Relaxed structures: amorphous Ge27As23Se44S6

A learned potential made each cell by melting and quenching, and DFT then relaxed it at 0 K.

A cell of the glass, with its volume free (As22Ge26S6Se43), relaxed in r2SCAN+rVV10:
97
Lattice="14.1834 0 0 0 14.1834 0 0 0 14.1834" pbc="T T T"
Se 12.272 3.409 0.004
Ge 1.654 7.554 0.001
Se 10.021 14.155 0.033
Se 9.214 5.896 0.181
As 10.847 12.018 0.64
Ge 8.135 4.005 0.906
Ge 6.262 9.295 0.996
Se 4.722 0.079 1.117
As 3.846 9.646 1.092
Ge 11.247 1.714 1.155
As 1.424 11.841 1.208
Se 2.511 3.458 1.282
Ge 11.077 5.149 1.717
Ge 5.059 6.182 1.724
Se 7.45 11.233 1.677
Ge 1.263 5.645 1.847
Se 6.031 4.048 2.027
S 6.607 7.619 2.462
As 2.903 13.439 2.506
Se 9.672 3.074 2.564
S 13.447 9.329 2.723
Ge 11.937 12.704 2.733
Se 12.664 0.785 2.812
Ge 4.065 11.277 2.998
Ge 14.007 11.469 3.1
S 9.837 8.661 3.26
As 1.493 2.743 3.441
Se 3.234 6.301 3.372
Se 14.121 4.55 3.636
As 6.388 10.978 3.822
Ge 10.11 6.434 3.964
Ge 11.795 9.006 4.234
As 10.208 12.04 4.451
Ge 3.153 4.161 4.635
Se 6.672 13.181 4.718
Se 2.951 10.366 4.912
Se 12.195 6.938 5.232
Se 10.589 0.051 5.32
Se 5.303 3.422 5.269
Ge 0.992 11.681 5.26
S 11.677 10.742 5.673
Se 1.436 13.965 5.831
As 8.846 5.607 6.036
As 6.777 6.89 5.963
As 7.881 9.063 6.539
Se 2.335 4.997 6.68
Se 7.632 1.714 6.793
Se 12.629 3.61 6.802
Ge 6.492 12.329 6.947
As 13.582 0.342 7.108
Se 5.783 10.088 7.145
Ge 9.321 0.103 7.312
Ge 4.595 4.428 7.329
Ge 0.468 11.02 7.588
Se 13.56 8.93 7.86
S 8.478 12.368 8.023
Se 4.801 13.608 8.002
As 10.685 3.162 8.2
As 5.915 6.29 8.204
Ge 9.391 6.416 8.302
Se 13.122 12.568 8.497
Ge 6.101 1.29 8.572
As 0.949 1.653 8.551
Se 2.569 11.175 8.721
As 14.016 3.869 8.793
Se 8.756 8.655 8.76
Se 10.825 0.879 8.984
As 7.683 4.726 8.994
As 0.933 7.487 8.964
Se 4.445 2.872 9.126
As 11.752 6.283 9.079
Ge 2.244 9.273 10.064
As 11.878 4.038 10.175
Se 7.373 1.022 10.633
Se 4.298 8.265 10.635
Se 6.483 11.516 10.591
As 0.731 0.375 10.662
Se 11.624 7.608 11.102
Ge 14 7.692 11.176
Se 7.335 5.094 11.354
Se 3.809 13.815 11.506
Se 12.914 1.272 11.669
As 0.754 2.538 11.868
Ge 5.411 9.935 11.917
Ge 6.685 2.916 12.013
Se 0.842 9.735 11.968
Ge 6.137 13.308 12.281
Se 0.701 5.967 12.541
Se 4.445 3.149 12.714
Se 7.053 8.645 13.069
Se 12.685 11.59 13.332
Ge 3.598 1.012 13.396
Se 3.946 11.145 13.384
S 7.934 2.227 13.74
Se 3.876 6.362 13.874
Se 0.028 13.251 13.992
As 1.33 1.679 14.135

A cell of the glass, with its volume free (As24Ge28S6Se45), relaxed in r2SCAN+rVV10:
103
Lattice="14.1268 0 0 0 14.1268 0 0 0 14.1268" pbc="T T T"
Ge 6.104 7.086 -0.001
Ge 2.846 9.086 0.083
As 9.046 2.783 0.158
Ge 11.316 3.849 0.215
Ge 5.082 3.139 0.355
Se 8.309 6.198 0.38
As 1.242 7.081 0.392
Ge 9.493 11.233 0.552
Ge 6.546 13.664 0.937
Se 5.364 9.093 0.987
As 11.911 11.349 1.048
Se 4.476 5.674 1.086
As 11.851 8.937 1.477
Se 4.544 12.397 1.592
As 7.812 4.24 1.713
As 9.589 0.942 1.754
Se 1.11 0.123 1.876
Se 1.702 10.425 1.914
Ge 2.201 2.21 1.999
Ge 0.16 8.585 1.961
Se 11.626 5.274 2.135
Se 8.173 10.94 2.512
Se 7.34 0.852 2.702
Se 0.973 3.999 2.994
Ge 9.786 4.29 3.299
Ge 5.208 6.344 3.309
As 11.581 12.364 3.271
Se 3.994 1.703 3.444
Ge 2.86 13.607 3.528
Se 7.262 7.502 3.64
Se 10.523 2.035 3.667
As 10.752 8.674 3.705
As 4.051 9.71 4.018
Se 0.143 7.515 4.084
As 9.84 10.884 4.2
Se 3.394 7.409 4.329
Se 13.404 11.444 4.497
S 5.645 4.586 4.66
Ge 12.792 9.132 4.927
Ge 0.715 3.175 5.191
Se 0.308 0.799 5.307
Ge 7.197 5.982 5.497
Se 2.388 10.52 5.627
S 12.908 4.212 5.715
As 9.459 5.098 5.735
Se 5.91 9.907 5.676
Se 6.934 1.955 6.214
Se 2.277 3.996 6.796
Se 4.564 13.312 6.913
Se 9.355 9.146 6.982
Ge 4.249 10.856 7.039
Ge 8.822 3.138 7.167
Se 13.181 8.512 7.2
Se 8.569 12.677 7.189
Se 10.651 1.619 7.315
As 3.31 1.881 7.436
Ge 1.089 0.782 7.538
Ge 6.742 0.01 7.55
Ge 12.387 3.204 7.624
As 6.78 7.025 7.703
As 9.297 6.932 7.948
Se 11.863 12.066 7.988
Ge 11.406 9.717 8.158
As 5.884 4.862 8.566
As 1.122 12.747 8.702
S 13.967 2.173 8.807
Se 12.126 5.129 8.967
As 4.078 9.923 9.306
As 7.794 3.573 9.408
Ge 8.331 12.442 9.548
Se 7.082 0.3 9.912
Se 3.418 1.806 9.883
As 1.734 9.336 9.875
Se 7.449 10.267 9.987
Ge 13.133 12.842 9.974
As 4.727 12.111 10.165
Se 11.08 8.613 10.254
Ge 2.735 13.651 10.335
S 8.824 5.303 10.393
Se 2.743 5.432 10.499
Ge 10.855 4.358 10.812
Ge 5.113 5.435 10.874
Se 10.302 2.056 11.008
S 10.066 12.29 10.991
Ge 9.48 10.108 11.195
Ge 12.43 0.909 11.322
As 2.519 7.632 11.495
Se 13.077 11.225 11.663
Se 5.898 7.52 11.771
Se 13.977 2.644 11.862
Se 5.978 3.71 12.192
As 1.271 10.333 12.159
As 0.252 7.979 12.438
Se 4.875 11.186 12.364
Se 1.865 13.714 12.586
Se 11.587 5.571 12.689
Se 5.52 0.689 13.208
Se 9.186 9.237 13.344
S 12.223 0.265 13.521
Ge 3.95 13.035 13.458
Se 8.229 12.919 13.551
Se 2.659 3.056 13.98
As 13.26 2.179 14.121

A cell of the glass, with its volume free (As22Ge26S6Se43), relaxed in r2SCAN+rVV10:
97
Lattice="14.0977 0 0 0 14.0977 0 0 0 14.0977" pbc="T T T"
S 2.026 3.656 0.176
Se 8.336 13.202 0.181
Ge 3.655 5.14 0.612
As 0.776 11.399 0.566
As 5.016 11.577 0.562
Se 0.649 13.851 0.686
S 9.26 9.042 0.792
Se 12.599 4.709 1.034
Ge 11.186 10.13 1.005
Se 6.526 2.98 1.077
Se 10.453 1.645 1.458
Ge 2.935 10.956 1.693
Se 12.785 8.569 1.864
Se 6.967 6.807 2.003
Se 3.133 8.589 2.008
Ge 9.66 13.603 2.109
Se 11.205 11.879 2.646
Ge 6.22 4.643 2.796
As 14.024 4.21 2.907
Se 3.879 4.863 2.978
Ge 0.352 13.973 3.025
Se 7.005 10.731 3.274
Se 5.214 13.983 3.492
Se 0.951 6.34 3.557
Se 12.568 1.183 3.698
As 10.358 6.008 3.684
As 11.665 8.15 3.948
Se 0.111 11.789 3.898
Ge 2.484 11.551 4.019
Se 2.088 1.11 4.125
Se 8.734 0.121 4.221
As 8.959 9.611 4.182
Se 7.405 3.545 4.506
Ge 6.923 12.728 4.505
As 12.287 4.728 4.623
As 3.467 13.533 5.1
As 13.434 6.872 5.232
Se 5.88 7.217 5.435
Se 2.974 9.636 5.352
S 9.814 10.985 5.728
Ge 8.059 7.98 5.843
Se 9.785 6.307 6.048
As 13.068 1.306 6.069
As 4.224 4.063 6.206
Ge 11.179 3.035 6.335
As 11.612 13.469 6.576
As 6.643 4.289 6.698
Se 6.343 12.305 6.786
Se 13.525 9.73 6.875
As 4.073 1.782 7.129
Ge 1.703 10.378 7.219
S 1.408 12.634 7.324
Ge 8.384 11.249 7.436
As 6.563 1.85 7.495
Se 1.815 6.86 7.52
Ge 5.204 8.636 7.483
Ge 13.348 12.024 7.563
Ge 3.475 5.347 8.132
Se 7.879 8.933 8.111
Se 12.561 4.014 8.175
Se 9.513 1.771 8.575
As 11.056 14.01 8.951
Se 5.098 6.744 9.229
Se 2.748 10.011 9.274
As 11.068 10.435 9.431
Ge 4.008 2.227 9.531
As 9.351 12.25 9.493
Ge 10.806 3.523 9.631
Se 9.091 5.229 9.62
As 6.409 2.638 9.88
Ge 2.505 7.627 9.862
Se 13.018 11.743 9.945
Se 2.644 4.098 10.008
S 3.145 0.525 10.689
Se 6.99 0.574 10.955
Se 5.367 11.438 10.968
Se 13.777 3.577 11.556
Ge 4.938 13.673 11.626
Ge 9.565 6.243 11.7
Ge 10.483 9.662 11.718
Se 11.549 7.462 11.754
As 11.47 3.14 11.997
Se 7.546 7.573 12.041
Se 11.072 0.754 12.105
Se 1.608 11.07 12.433
S 4.284 8.337 12.497
Ge 3.956 10.574 12.699
Ge 8.247 9.906 12.977
Se 0.76 7.133 13.107
Se 11.878 11.07 13.056
As 5.562 4.232 13.399
As 9.128 1.292 13.534
Ge 0.266 4.817 13.54
Se 9.301 4.835 13.607
Ge 7.237 5.967 13.897
Se 4.368 13.773 13.933
Ge 2.918 7.425 14.059

A cell of the glass, with its volume free (As24Ge28S6Se45), relaxed in r2SCAN+rVV10:
103
Lattice="14.1442 0 0 0 14.1442 0 0 0 14.1442" pbc="T T T"
Se 4.132 9.364 0.214
Ge 14.061 12.596 0.349
Se 12.946 2.806 0.387
Se 11.699 12.733 0.426
Se 8.35 1.878 0.537
Se 10.754 9.027 0.834
Se 5.124 13.316 0.767
Ge 6.462 8.773 0.909
As 2.443 2.48 1.364
Se 2.28 4.866 1.785
As 5.971 3.596 2.043
Ge 12.584 4.527 2.179
Se 8.882 11.693 2.2
Se 1.077 12.778 2.448
Se 4.464 1.814 2.526
Ge 6.582 12.438 2.487
Se 10.039 4.463 2.608
Se 2.017 8.516 2.665
As 5.835 10.194 2.94
Se 12.174 0.946 3.025
Ge 4.29 5.024 3.068
Se 5.138 7.252 3.318
As 9.103 7.678 3.381
Se 12.698 7.199 3.724
Ge 3.308 10.508 3.674
Ge 8.159 9.963 3.814
As 9.185 0.272 3.858
Se 11.983 11.393 4.043
Ge 13.467 13.284 3.975
As 12.973 2.861 4.279
Se 6.806 13.98 4.279
Ge 0.69 7.953 4.486
Ge 7.148 6.722 4.615
Ge 10.646 3.627 4.688
Se 7.088 4.417 5.087
Ge 10.164 12.497 5.168
S 2.314 2.369 5.296
Ge 3.478 4.316 5.327
Ge 10.846 7.616 5.259
S 3.749 13.317 5.454
Se 1.244 5.749 5.6
Se 9.253 1.872 5.714
S 0.456 9.723 5.8
Se 4.416 9.709 5.807
Se 8.659 10.838 5.964
Se 0.242 13.818 6.053
Ge 12.242 1.075 6.31
Se 10.592 5.412 6.411
Ge 3.414 1.017 6.694
Se 7.134 7.55 6.82
Ge 4.014 11.691 6.982
Ge 7.998 5.258 7.286
As 3.023 5.675 7.344
As 11.204 13.061 7.297
As 1.811 9.121 7.529
Se 5.404 1.945 7.624
As 10.929 8.801 7.603
As 12.334 10.894 7.83
Se 12.849 7.397 8.168
Se 2.072 11.363 8.317
Se 12.231 2.417 8.384
Se 1.73 3.966 8.4
Se 5.896 12.124 8.384
As 9.321 13.602 8.729
Se 2.365 0.432 8.752
S 4.557 8.719 9.092
As 0.134 8.948 9.374
Ge 10.441 1.502 9.626
Se 8.536 2.991 9.732
As 4.413 1.296 9.753
Se 13.336 13.339 9.823
Se 5.132 5.105 9.882
Se 9.11 10.026 9.984
Ge 3.324 3.521 10.121
Ge 5.217 10.628 10.091
As 1.357 6.937 10.235
As 12.177 11.319 10.293
As 9.878 12.197 10.672
Ge 4.682 7.27 10.812
Se 12.824 4.431 10.888
Ge 7.163 9.76 11.303
As 7.296 1.739 11.379
Ge 13.76 0.928 11.564
S 11.9 8 11.585
Se 3.825 11.889 11.564
Ge 13.607 6.507 11.688
Se 6.834 7.47 11.809
As 11.102 1.404 12.011
Se 2.101 3.56 12.137
Se 2.716 7.693 12.079
As 8.949 0.44 12.839
Ge 11.64 3.708 12.818
As 7.53 3.524 13.092
S 0.926 14.11 13.231
As 11.798 10.6 13.342
As 3.784 2.369 13.41
Se 7.409 10.896 13.368
Se 10.074 5.419 13.536
Ge 5.032 11.376 13.544
Se 0.04 10.381 13.621
Ge 11.603 7.251 13.698
As 5.285 4.275 13.888
Se 13.885 6.606 14.055

A cell of the glass, with its volume free (As22Ge26S6Se43), relaxed in r2SCAN+rVV10:
97
Lattice="14.0544 0 0 0 14.0544 0 0 0 14.0544" pbc="T T T"
Se 4.291 2.298 0.024
Se 6.367 5.443 0.004
Se 4.365 12.485 0.147
Se 1.818 5.701 0.272
As 6.272 10.911 0.489
Ge 11.951 0.664 0.571
Se 12.703 2.817 1.311
Se 7.802 1.615 1.356
Se 9.926 5.334 1.664
S 0.143 8.745 1.83
Ge 7.68 6.021 1.907
Se 10.296 10.243 1.855
As 12.537 7.155 1.99
Ge 1.609 7.096 2.195
Se 7.51 8.34 2.305
As 12.241 11.625 2.276
Se 3.721 8.14 2.423
Se 11.15 13.723 2.56
Se 1.982 11.575 3.25
As 11.068 8.608 3.374
S 2.537 0.983 3.616
Se 6.766 4.746 3.624
Ge 5.358 12.788 3.781
As 0.592 5.78 3.983
Se 7.822 12.968 4.026
Se 2.686 4.541 4.055
Ge 3.281 9.734 4.128
Ge 8.767 8.109 4.43
Se 5.491 10.452 4.518
Se 13.378 2.518 4.647
As 12.71 10.003 4.578
Ge 1.682 2.599 4.929
Ge 2.306 13.244 4.906
Se 9.687 1.97 5.305
Se 5.873 2.216 5.347
Se 11.143 5.861 5.31
As 7.828 5.946 5.424
Ge 0.282 7.945 5.374
Ge 7.704 0.671 5.55
Se 5.864 7.319 5.855
S 2.3 8.96 5.946
As 12.793 0.603 6
As 8.813 9.812 6.121
Se 4.317 12.995 6.337
As 11.159 10.412 6.481
Se 0.803 13.533 6.707
Ge 4.366 1.318 6.943
As 2.209 2.379 7.329
Ge 11.177 4.606 7.337
As 10.053 6.787 7.334
As 9.376 2.953 7.486
Se 3.184 4.604 7.482
Se 13.98 7.453 7.708
As 13.454 3.884 7.826
Ge 11.818 8.441 7.844
Se 7.63 13.834 7.771
As 9.999 13.382 7.894
Ge 6.025 7.292 8.185
As 12.918 1.526 8.358
Se 6.822 5.141 8.854
Se 3.845 7.748 8.986
As 10.544 1.461 9.083
Se 5.184 1.742 9.172
Ge 4.712 4.079 9.203
S 7.488 8.634 9.265
Se 9.428 11.97 9.783
Se 13.36 12.473 9.967
S 11.583 8.842 10.08
Ge 13.132 4.465 10.173
Se 10.759 4.953 10.388
Ge 11.514 11.037 10.45
Se 5.002 11.099 10.746
Se 0.342 6.317 10.937
Ge 4.651 7.011 11.095
As 7.078 7.724 11.309
Se 2.782 0.003 11.419
Se 4.013 4.743 11.389
Se 13.616 2.575 11.532
As 6.973 0.412 11.592
Se 7.218 2.763 11.648
Ge 3.208 11.827 12.067
Ge 13.645 12.126 12.336
Ge 5.758 9.559 12.428
As 10.271 4.202 12.616
Se 1.358 10.477 12.564
Ge 4.748 0.436 12.739
Se 10.517 0.616 12.692
S 11.721 11.081 12.708
Se 3.886 8.177 13.026
Ge 13.771 5.999 13.212
Ge 12.603 3.848 13.263
Ge 8.365 0.154 13.596
As 9.981 6.447 13.562
As 12.089 7.75 13.719
Se 8.318 11.799 13.663
Se 0.011 13.903 13.843
Ge 6.566 3.064 13.926

A cell of the glass, with its volume free (As24Ge28S6Se45), relaxed in r2SCAN+rVV10:
103
Lattice="14.3399 0 0 0 14.3399 0 0 0 14.3399" pbc="T T T"
Se 14.099 4.276 0.061
Ge 12.799 12.828 0.164
As 1.711 2.902 0.311
Se 5.312 1.04 0.503
Se 5.051 4.815 0.7
S 0.63 12.913 0.715
As 7.558 0.347 0.881
Ge 7.983 8.427 1.068
Se 5.646 8.519 1.529
Se 10.324 2.894 1.559
As 2.854 4.709 1.601
S 8.974 10.347 1.779
Se 11.149 13.194 1.885
Se 8.428 6.322 2.136
S 13.64 1.62 2.2
Ge 6.052 6.317 2.285
Ge 11.507 1.077 2.61
As 13.895 7.388 2.681
Se 2.261 9.61 2.725
Ge 0.43 14.052 2.66
Se 2.758 0.618 3.073
As 0.04 10.577 3.144
Se 5.65 11.757 3.123
As 12.5 5.366 3.212
Ge 3.12 11.861 3.296
Se 5.712 2.565 3.442
Ge 3.372 3.014 3.401
As 1.606 6.498 3.857
As 0.279 4.431 4.265
Se 8.52 13.089 4.466
Se 5.305 6.235 4.551
As 13.412 8.85 4.646
As 0.197 12.632 4.595
Se 11.432 1.242 5.004
Ge 5.961 4.047 5.234
As 5.678 10.826 5.281
As 1.656 0.774 5.443
Se 11.513 5.692 5.397
As 2.458 3.331 5.685
As 1.22 8.161 5.693
Se 8.219 3.575 5.806
Se 3.356 11.469 5.908
Ge 10.312 13.657 5.883
Ge 6.872 12.808 6.165
Se 5.557 0.431 6.259
Se 11.924 11.934 6.258
Ge 13.568 5.034 6.371
Ge 3.459 13.81 6.556
Se 4.477 3.646 7.045
Se 0.55 6.728 7.556
Se 11.377 8.315 7.723
Se 13.249 3.187 7.879
Se 0.322 10.463 7.878
Se 8.539 10.483 7.931
Ge 8.143 4.431 7.996
Se 6.954 6.518 7.986
Ge 10.884 10.593 7.976
Se 9.593 14.333 8.049
As 0.94 0.622 8.135
As 7.845 12.768 8.415
Se 10.348 4.867 8.681
Se 2.855 13.754 8.868
As 1.049 2.935 8.983
Se 3.718 7.861 8.961
Ge 13.484 8.489 9.014
As 13.36 14.17 9.434
Se 7.098 3.029 9.603
Ge 4.927 5.715 9.567
Ge 13.803 11.763 9.63
As 7.98 7.467 10.068
Se 11.566 11.142 10.185
Se 5.656 10.894 10.305
As 9.706 5.801 10.771
Ge 4.861 8.673 10.814
Se 13 5.648 11.019
Ge 1.242 9.021 11.088
As 0.032 2.693 11.217
Se 4.203 2.376 11.274
Ge 8.552 3.711 11.406
As 0.177 0.236 11.59
As 6.203 6.833 11.628
Se 0.648 11.336 11.621
S 6.663 14.13 11.563
Se 10.06 1.95 11.906
Se 2.54 5.537 11.877
Ge 12.149 7.885 11.935
Ge 2.22 3.215 12.273
Ge 4.543 11.425 12.317
S 3.235 13.234 12.422
Ge 4.817 0.49 12.569
Ge 0.316 5.864 12.641
Se 9.537 12.35 12.625
Se 3.385 9.347 12.703
Se 12.435 0.115 12.825
As 9.065 8.366 13.156
Se 0.059 8.133 13.257
S 7.613 3.808 13.441
Ge 7.472 13.09 13.389
Se 10.878 7.055 13.991
Ge 8.957 2.096 14.056
Ge 9.933 10.481 14.075
Se 6.051 11.339 14.13
Se 12.314 10.508 14.188
